Relaxed crystal structures

GaGe6As (I-42m), relaxed in r2SCAN:
{"group": "I-42m", "cell": {"a": 5.69, "c": 11.377}, "sites": [["Ga", "2a", 0, 0, 0], ["Ge", "4d", 0, 0.5, 0.25], ["As", "2b", 0, 0, 0.5], ["Ge", "8i", 0.2531, 0.2531, 0.3744]]}

LiGaGe2As4 (I-42m), relaxed in r2SCAN:
{"group": "I-42m", "cell": {"a": 5.626, "c": 11.422}, "sites": [["Li", "2a", 0, 0, 0], ["Ge", "4d", 0, 0.5, 0.25], ["Ga", "2b", 0, 0, 0.5], ["As", "8i", 0.2533, 0.2533, 0.3778]]}

LiMg2GaTe4 (I-42m), relaxed in r2SCAN:
{"group": "I-42m", "cell": {"a": 6.443, "c": 12.361}, "sites": [["Li", "2a", 0, 0, 0], ["Mg", "4d", 0, 0.5, 0.25], ["Ga", "2b", 0, 0, 0.5], ["Te", "8i", 0.2394, 0.2394, 0.3804]]}

GaGe2Si4As (I-42m), relaxed in r2SCAN:
{"group": "I-42m", "cell": {"a": 5.556, "c": 11.093}, "sites": [["Ga", "2a", 0, 0, 0], ["Ge", "4d", 0, 0.5, 0.25], ["As", "2b", 0, 0, 0.5], ["Si", "8i", 0.2516, 0.2516, 0.3746]]}

GaGe6Sb (I-42m), relaxed in r2SCAN:
{"group": "I-42m", "cell": {"a": 5.795, "c": 11.637}, "sites": [["Ga", "2a", 0, 0, 0], ["Ge", "4d", 0, 0.5, 0.25], ["Sb", "2b", 0, 0, 0.5], ["Ge", "8i", 0.2652, 0.2652, 0.3701]]}

LiBe2GaTe4 (I-42m), relaxed in HSEsol:
{"group": "I-42m", "cell": {"a": 5.832, "c": 11.732}, "sites": [["Li", "2a", 0, 0, 0], ["Be", "4d", 0, 0.5, 0.25], ["Ga", "2b", 0, 0, 0.5], ["Te", "8i", 0.2489, 0.2489, 0.3638]]}
